Relaxed surfaces of Sc3VN4 (Cmmm)

Miller indices refer to the conventional cell with roughly a = 6.2 Å, b = 8.8 Å, c = 3.1 Å. A slab's termination, or an adsorbate's site, needn't be the most stable one. Unless it was free, the lattice is the bulk crystal's, which may come from another functional.

A (201) slab (32 N, 24 Sc and 8 V atoms), relaxed in RPBE:
64
Lattice="8.9069 0 0 0 8.8666 0 0 0 21.6556" pbc="T T F"
N 2.101 2.227 7.508
N 6.806 2.227 7.508
N 0 4.341 7.534
Sc 2.276 4.432 7.519
N 4.453 4.427 7.507
Sc 6.631 4.432 7.519
N 2.353 6.66 7.508
N 6.554 6.66 7.508
N 4.453 8.775 7.534
N 0 8.86 7.507
Sc 2.178 8.865 7.519
Sc 6.729 8.865 7.519
Sc 4.453 2.173 7.568
Sc 0 6.606 7.568
V 0 2.356 7.778
V 4.453 6.789 7.778
N 4.453 2.147 9.72
Sc 2.26 2.202 9.741
Sc 6.647 2.202 9.741
N 0 2.257 9.674
V 0 4.4 9.682
N 2.198 4.421 9.682
Sc 4.453 4.395 9.729
N 6.709 4.421 9.682
N 0 6.581 9.72
Sc 2.194 6.635 9.741
Sc 6.713 6.635 9.741
N 4.453 6.69 9.674
Sc 0 8.828 9.729
V 4.453 8.834 9.682
N 2.256 8.855 9.682
N 6.651 8.855 9.682
Sc 2.26 0.011 11.915
Sc 6.647 0.011 11.915
N 4.453 0.065 11.935
Sc 0 2.251 11.927
Sc 2.194 4.444 11.915
Sc 6.713 4.444 11.915
N 0 4.499 11.935
Sc 4.453 6.685 11.927
N 2.256 2.225 11.973
V 4.453 2.245 11.974
N 6.651 2.225 11.973
N 4.453 4.389 11.981
V 0 6.679 11.974
N 2.198 6.658 11.973
N 6.709 6.658 11.973
N 0 8.822 11.981
V 4.453 4.29 13.878
V 0 8.723 13.878
Sc 4.453 0.04 14.088
N 0 2.219 14.148
Sc 2.178 2.214 14.137
Sc 6.729 2.214 14.137
N 4.453 2.304 14.122
N 2.353 4.419 14.148
N 6.554 4.419 14.148
Sc 0 4.473 14.088
Sc 2.276 6.647 14.137
Sc 6.631 6.647 14.137
N 0 6.738 14.122
N 4.453 6.652 14.148
N 2.101 8.852 14.148
N 6.806 8.852 14.148

A (201) slab with H added as an adsorbate (1 H, 32 N, 24 Sc and 8 V atoms, net moment 0.8 μB), relaxed in RPBE with the first 32 atoms held:
65
Lattice="0 8.8666 0 -8.9069 0 0 0 0 21.6556" pbc="T T F"
N -6.806 2.227 6.258
Sc -4.453 2.173 6.318
N -2.101 2.227 6.258
N 0 4.341 6.284
Sc -6.631 4.432 6.269
N -4.453 4.427 6.257
Sc -2.276 4.432 6.269
Sc 0 6.606 6.318
N -6.554 6.66 6.258
N -2.353 6.66 6.258
N -4.453 8.775 6.284
Sc -6.729 8.865 6.269
Sc -2.178 8.865 6.269
N 0 8.86 6.257
V 0 2.356 6.528
V -4.453 6.789 6.528
N 0 2.257 8.424
N -6.709 4.421 8.432
N -2.198 4.421 8.432
V 0 4.4 8.432
N -4.453 6.69 8.424
V -4.453 8.834 8.432
N -6.651 8.855 8.432
N -2.256 8.855 8.432
N -4.453 2.147 8.47
Sc -6.647 2.202 8.491
Sc -2.26 2.202 8.491
Sc -4.453 4.395 8.479
Sc -6.713 6.635 8.491
Sc -2.194 6.635 8.491
N 0 6.581 8.47
Sc 0 8.828 8.479
Sc -4.454 6.691 10.647
Sc -6.654 0.008 10.664
Sc -2.253 0.008 10.664
N -4.453 0.067 10.695
N -6.661 2.229 10.731
V -4.454 2.231 10.707
N -2.245 2.228 10.731
Sc 0.001 2.24 10.666
N -4.453 4.401 10.732
Sc -6.717 4.452 10.657
Sc -2.189 4.452 10.657
N 0 4.474 10.69
V -8.906 6.689 10.715
N -6.712 6.659 10.715
N -2.196 6.659 10.715
N 0 8.828 10.714
V -4.452 4.429 12.632
V -0.002 8.596 12.611
Sc -4.457 0.018 12.837
Sc 0 4.538 12.832
Sc -6.616 2.268 12.858
N -4.453 2.265 12.887
Sc -2.29 2.269 12.857
N -6.594 4.44 12.897
N -2.313 4.439 12.896
Sc -6.628 6.631 12.879
N -4.453 6.598 12.905
Sc -2.278 6.631 12.879
N 0 6.71 12.881
N -6.848 8.841 12.911
N -2.051 8.841 12.911
N -0.001 2.271 13.04
H -0.014 1.918 14.013

A (201) slab with N added as an adsorbate (33 N, 24 Sc and 8 V atoms, net moment 1.3 μB), relaxed in RPBE with the first 32 atoms held:
65
Lattice="0 8.8666 0 -8.9069 0 0 0 0 21.6556" pbc="T T F"
N -6.806 2.227 6.258
Sc -4.453 2.173 6.318
N -2.101 2.227 6.258
N 0 4.341 6.284
Sc -6.631 4.432 6.269
N -4.453 4.427 6.257
Sc -2.276 4.432 6.269
Sc 0 6.606 6.318
N -6.554 6.66 6.258
N -2.353 6.66 6.258
N -4.453 8.775 6.284
Sc -6.729 8.865 6.269
Sc -2.178 8.865 6.269
N 0 8.86 6.257
V 0 2.356 6.528
V -4.453 6.789 6.528
N 0 2.257 8.424
N -6.709 4.421 8.432
N -2.198 4.421 8.432
V 0 4.4 8.432
N -4.453 6.69 8.424
V -4.453 8.834 8.432
N -6.651 8.855 8.432
N -2.256 8.855 8.432
N -4.453 2.147 8.47
Sc -6.647 2.202 8.491
Sc -2.26 2.202 8.491
Sc -4.453 4.395 8.479
Sc -6.713 6.635 8.491
Sc -2.194 6.635 8.491
N 0 6.581 8.47
Sc 0 8.828 8.479
N -4.454 4.304 10.625
Sc -6.628 0.003 10.668
N -4.453 0.048 10.711
Sc -2.277 0.003 10.672
N -6.64 2.228 10.728
N -2.266 2.227 10.728
V -4.454 2.306 10.737
Sc 0 2.273 10.671
Sc -6.659 4.431 10.723
Sc -2.25 4.43 10.725
N -0.001 4.502 10.66
N -6.708 6.647 10.729
Sc -4.453 6.622 10.713
N -2.198 6.648 10.729
V 0 6.639 10.71
N -8.904 8.825 10.74
V -8.89 8.784 12.605
N -4.454 2.248 12.778
N 0 6.759 12.827
Sc -4.444 0.007 12.853
N 0.001 2.13 12.867
Sc -6.714 2.229 12.914
Sc -2.192 2.221 12.916
N -6.702 4.437 12.928
N -2.208 4.437 12.93
Sc -0.003 4.458 12.859
Sc -6.672 6.637 12.926
Sc -2.235 6.645 12.927
N -4.455 6.656 12.923
N -6.835 8.857 12.885
N -2.102 8.857 12.886
V -4.448 4.408 13.298
N -4.451 4.334 14.88

A (201) slab with N added as an adsorbate (33 N, 24 Sc and 8 V atoms, net moment 0.1 μB), relaxed in RPBE with the first 32 atoms held:
65
Lattice="0 8.8666 0 -8.9069 0 0 0 0 21.6556" pbc="T T F"
N -6.806 2.227 6.258
Sc -4.453 2.173 6.318
N -2.101 2.227 6.258
N 0 4.341 6.284
Sc -6.631 4.432 6.269
N -4.453 4.427 6.257
Sc -2.276 4.432 6.269
Sc 0 6.606 6.318
N -6.554 6.66 6.258
N -2.353 6.66 6.258
N -4.453 8.775 6.284
Sc -6.729 8.865 6.269
Sc -2.178 8.865 6.269
N 0 8.86 6.257
V 0 2.356 6.528
V -4.453 6.789 6.528
N 0 2.257 8.424
N -6.709 4.421 8.432
N -2.198 4.421 8.432
V 0 4.4 8.432
N -4.453 6.69 8.424
V -4.453 8.834 8.432
N -6.651 8.855 8.432
N -2.256 8.855 8.432
N -4.453 2.147 8.47
Sc -6.647 2.202 8.491
Sc -2.26 2.202 8.491
Sc -4.453 4.395 8.479
Sc -6.713 6.635 8.491
Sc -2.194 6.635 8.491
N 0 6.581 8.47
Sc 0 8.828 8.479
Sc 0 2.266 10.638
Sc -6.653 0.006 10.679
N -4.453 0.05 10.675
Sc -2.253 0.006 10.679
N -6.638 2.227 10.71
N -2.269 2.227 10.71
V -4.453 2.258 10.716
Sc -6.717 4.446 10.668
N -4.453 4.393 10.711
Sc -2.19 4.446 10.668
N 0 4.514 10.709
N -6.713 6.652 10.742
Sc -4.453 6.68 10.699
N -2.194 6.652 10.742
N 0 8.852 10.748
V 0 6.634 10.877
V 0 0.191 12.647
V -4.453 4.241 12.602
N 0 6.681 12.72
Sc -4.453 0.046 12.836
N -6.803 0.013 12.906
N -2.103 0.013 12.906
Sc -6.662 2.209 12.877
Sc -2.245 2.209 12.877
N 0 2.162 12.929
N -4.453 2.272 12.87
N -6.501 4.399 12.884
N -2.406 4.399 12.884
Sc 0 4.372 12.913
N -4.453 6.681 12.904
Sc -6.598 6.619 12.961
Sc -2.309 6.619 12.961
N 0 6.306 13.989

A (201) slab with N added as an adsorbate (33 N, 24 Sc and 8 V atoms, net moment 0.4 μB), relaxed in RPBE with the first 32 atoms held:
65
Lattice="0 8.8666 0 -8.9069 0 0 0 0 21.6556" pbc="T T F"
N -6.806 2.227 6.258
Sc -4.453 2.173 6.318
N -2.101 2.227 6.258
N 0 4.341 6.284
Sc -6.631 4.432 6.269
N -4.453 4.427 6.257
Sc -2.276 4.432 6.269
Sc 0 6.606 6.318
N -6.554 6.66 6.258
N -2.353 6.66 6.258
N -4.453 8.775 6.284
Sc -6.729 8.865 6.269
Sc -2.178 8.865 6.269
N 0 8.86 6.257
V 0 2.356 6.528
V -4.453 6.789 6.528
N 0 2.257 8.424
N -6.709 4.421 8.432
N -2.198 4.421 8.432
V 0 4.4 8.432
N -4.453 6.69 8.424
V -4.453 8.834 8.432
N -6.651 8.855 8.432
N -2.256 8.855 8.432
N -4.453 2.147 8.47
Sc -6.647 2.202 8.491
Sc -2.26 2.202 8.491
Sc -4.453 4.395 8.479
Sc -6.713 6.635 8.491
Sc -2.194 6.635 8.491
N 0 6.581 8.47
Sc 0 8.828 8.479
Sc -2.279 0.004 10.647
Sc -8.903 2.213 10.641
V 0.001 6.631 10.632
Sc -4.452 6.673 10.642
Sc -6.637 0.015 10.684
N -4.454 0.06 10.66
N -2.249 2.226 10.746
V -4.447 2.267 10.73
Sc -6.724 4.441 10.655
N -4.465 4.407 10.719
Sc -2.176 4.437 10.676
N -8.898 4.47 10.73
N -2.199 6.647 10.696
N -6.717 6.666 10.707
N -0.023 8.799 10.739
N -6.67 2.226 10.757
V -4.544 4.436 12.61
V -0.131 8.787 12.65
Sc -4.43 0.021 12.825
N -4.427 2.301 12.875
Sc -2.269 2.258 12.919
N -2.252 4.441 12.879
N -6.408 4.482 12.869
Sc -0.028 4.621 12.911
N -4.439 6.527 12.868
Sc -2.27 6.634 12.866
Sc -6.644 6.723 12.873
N -0.004 6.771 12.902
N -6.595 8.84 12.903
N -2.191 8.814 12.872
Sc -6.621 2.201 12.955
N -0.015 1.664 13.138
N -8.607 2.728 13.861

A (201) slab (32 N, 24 Sc and 8 V atoms), relaxed in RPBE with the first 32 atoms held:
64
Lattice="0 8.8666 0 -8.9069 0 0 0 0 21.6556" pbc="T T F"
N -6.806 2.227 6.258
Sc -4.453 2.173 6.318
N -2.101 2.227 6.258
N 0 4.341 6.284
Sc -6.631 4.432 6.269
N -4.453 4.427 6.257
Sc -2.276 4.432 6.269
Sc 0 6.606 6.318
N -6.554 6.66 6.258
N -2.353 6.66 6.258
N -4.453 8.775 6.284
Sc -6.729 8.865 6.269
Sc -2.178 8.865 6.269
N 0 8.86 6.257
V 0 2.356 6.528
V -4.453 6.789 6.528
N 0 2.257 8.424
N -6.709 4.421 8.432
N -2.198 4.421 8.432
V 0 4.4 8.432
N -4.453 6.69 8.424
V -4.453 8.834 8.432
N -6.651 8.855 8.432
N -2.256 8.855 8.432
N -4.453 2.147 8.47
Sc -6.647 2.202 8.491
Sc -2.26 2.202 8.491
Sc -4.453 4.395 8.479
Sc -6.713 6.635 8.491
Sc -2.194 6.635 8.491
N 0 6.581 8.47
Sc 0 8.828 8.479
Sc -6.647 0.009 10.668
Sc -2.261 0.01 10.668
N -4.454 0.065 10.685
N -6.648 2.225 10.721
V -4.453 2.243 10.721
N -2.259 2.225 10.721
Sc 0 2.252 10.671
Sc -6.712 4.443 10.67
N -4.452 4.39 10.734
Sc -2.194 4.443 10.668
N 0 4.499 10.687
N -6.713 6.658 10.723
Sc -4.454 6.684 10.675
N -2.194 6.658 10.722
V -0.001 6.672 10.721
N 0 8.823 10.736
V -4.447 4.315 12.631
V 0 8.762 12.631
Sc -4.455 0.033 12.839
Sc -8.906 4.471 12.839
Sc -6.721 2.213 12.886
Sc -2.187 2.211 12.886
N -0.001 2.175 12.898
N -4.453 2.31 12.862
N -6.578 4.42 12.9
N -2.339 4.421 12.899
Sc -6.642 6.649 12.888
N -4.453 6.624 12.897
Sc -2.266 6.651 12.887
N -0.001 6.741 12.866
N -6.782 8.856 12.897
N -2.124 8.855 12.897
